Relaxed structures from a DFT study of N on O's site in MgO (Fm-3m)

They can include metastable forms, forms that only their symmetry keeps from distorting, and reference structures, such as a clean host or a free molecule. Many lattices were held, and may come from another functional. Learned potentials proposed many of the starting structures, and made any amorphous part.

A supercell with the defect (80 Mg, 1 N and 79 O atoms, charge +1, net moment 2 μB), relaxed in HSE06:
160
Lattice="4.2038 8.4076 -8.4076 8.4076 8.4076 4.2038 8.4076 -8.4076 4.2038" pbc="T T T"
Mg 4.201 6.289 -6.286
O 6.303 6.309 -6.311
Mg 6.307 8.406 -6.293
O 8.413 2.101 -4.209
Mg 10.51 2.098 -4.204
O 2.105 4.208 -4.204
Mg 4.21 4.206 -4.203
O 6.311 4.207 -4.204
Mg 8.41 4.204 -4.206
O 10.515 4.198 -4.21
Mg 12.61 4.219 -4.201
O 4.208 6.305 -4.198
Mg 6.308 6.306 -4.203
O 8.409 6.305 -4.209
Mg 10.509 6.308 -4.209
O 12.609 6.307 -4.204
O 6.306 8.408 -4.204
Mg 8.409 8.409 -4.213
O 10.509 8.408 -4.21
O 8.403 10.51 -4.21
Mg 10.508 10.507 -4.208
O 12.612 10.506 -4.203
O 10.507 12.607 -4.204
Mg 12.609 12.591 -4.187
O 12.602 14.704 -4.196
Mg 12.581 -0.029 -4.088
Mg 6.312 0.002 -2.1
O 8.405 0.001 -2.099
Mg 10.492 -0.003 -2.082
O 12.607 -0.004 -2.081
O 2.109 2.109 -2.112
Mg 4.226 2.12 -2.104
O 6.313 2.107 -2.102
Mg 8.41 2.103 -2.102
O 10.514 2.1 -2.104
Mg 12.609 2.105 -2.087
O 14.702 2.094 -2.112
O 4.211 4.209 -2.099
Mg 6.311 4.209 -2.1
O 8.412 4.211 -2.096
Mg 10.509 4.204 -2.102
O 12.607 4.196 -2.108
Mg 14.708 4.199 -2.104
O 6.316 6.313 -2.093
Mg 8.41 6.303 -2.116
O 10.505 6.308 -2.1
Mg 12.61 6.304 -2.103
O 14.706 6.3 -2.102
Mg 16.794 6.287 -2.1
Mg 6.304 8.409 -2.114
O 8.412 8.412 -2.123
Mg 10.527 8.411 -2.122
O 12.614 8.407 -2.105
Mg 14.707 8.406 -2.104
O 16.794 8.404 -2.099
Mg 8.41 10.527 -2.122
O 10.511 10.511 -2.106
Mg 12.615 10.51 -2.103
O 14.714 10.511 -2.103
Mg 16.802 10.515 -2.103
Mg 10.509 12.611 -2.102
O 12.613 12.609 -2.099
Mg 14.715 12.612 -2.102
Mg 8.438 8.437 -0.116
Mg 6.307 -2.099 -0.001
O 8.407 -2.099 -0.002
Mg 10.511 -2.099 0.004
O 2.065 -0.001 -0.038
Mg 4.218 0.001 0.003
O 6.306 0 0
Mg 8.406 0 0.003
O 10.51 0 0.006
Mg 12.611 -0.001 0.009
Mg 2.1 2.102 -0.007
O 4.199 2.098 -0.006
Mg 6.309 2.1 0
O 8.41 2.101 -0.001
Mg 10.51 2.1 0.004
O 12.61 2.102 0.004
Mg 14.71 2.102 -0.001
Mg 4.204 4.204 0
O 6.312 4.207 0.004
Mg 8.409 4.189 -0.003
O 10.504 4.21 0.006
Mg 12.609 4.204 0.001
O 14.708 4.2 -0.001
Mg 16.809 4.201 -0.002
Mg 6.308 6.306 0.007
O 8.409 6.341 0.036
Mg 10.509 6.311 0
O 12.606 6.307 0.004
Mg 14.71 6.301 0.001
O 16.81 6.303 0
Mg 18.902 6.291 0.014
O 10.518 8.417 -0.008
Mg 12.631 8.41 -0.016
O 14.713 8.408 0
Mg 16.796 8.405 0.016
O 18.908 8.398 0.007
Mg 10.525 10.524 -0.014
O 12.617 10.512 0
Mg 14.717 10.514 -0.001
Mg 6.301 -4.188 2.1
O 8.41 -4.181 2.097
Mg 10.527 -4.183 2.099
Mg 4.202 -2.101 2.099
O 6.302 -2.099 2.099
Mg 8.408 -2.092 2.1
O 10.514 -2.098 2.104
Mg 12.617 -2.1 2.106
O 4.193 0 2.092
Mg 6.306 0 2.1
O 8.408 0 2.102
Mg 10.51 0 2.103
O 12.622 0 2.112
Mg 4.198 2.099 2.098
O 6.301 2.097 2.099
Mg 8.407 2.092 2.103
O 10.513 2.099 2.105
Mg 12.613 2.101 2.105
O 14.716 2.098 2.106
Mg 6.288 4.183 2.104
O 8.405 4.181 2.106
Mg 10.514 4.188 2.104
O 12.605 4.209 2.104
Mg 14.712 4.203 2.102
O 16.814 4.206 2.098
Mg 8.38 6.187 2.132
O 6.298 6.298 2.111
O 10.475 6.34 2.102
Mg 12.625 6.301 2.102
O 14.713 6.304 2.103
Mg 16.811 6.305 2.103
O 18.916 6.305 2.106
N 8.406 8.407 2.101
Mg 10.627 8.436 2.073
O 12.633 8.411 2.098
O 8.406 -6.341 4.167
O 10.503 -4.208 4.199
Mg 10.506 -2.1 4.204
O 12.615 -2.098 4.209
Mg 8.409 0 4.2
O 10.509 -0.001 4.204
Mg 12.598 -0.001 4.2
O 14.75 0 4.24
Mg 10.509 2.099 4.204
O 12.619 2.097 4.21
Mg 14.719 2.102 4.204
O 16.824 2.111 4.196
O 10.508 4.206 4.199
Mg 12.611 4.204 4.204
O 14.715 4.201 4.208
Mg 16.818 4.224 4.187
Mg 10.504 6.306 4.203
O 12.604 6.311 4.197
O 12.604 -4.21 6.302
Mg 14.595 -0.028 6.335
O 14.748 2.067 6.305
Mg 16.843 2.22 6.276
O 12.618 4.199 6.303
